Relaxed crystal structures

Cd2SiO4 (Imma), relaxed in r2SCAN:
{"group": "Imma", "cell": {"a": 6.158, "b": 12.122, "c": 9.035}, "sites": [["Cd", "4a", 0, 0, 0], ["Cd", "4e", 0, 0.25, 0.0501], ["Cd", "8g", 0.25, 0.6195, 0.25], ["Si", "8h", 0, 0.1242, 0.388], ["O", "4e", 0, 0.25, 0.3036], ["O", "4e", 0, 0.25, 0.7991], ["O", "8h", 0, 0.0274, 0.2618], ["O", "16j", 0.2203, 0.1226, 0.4887]]}
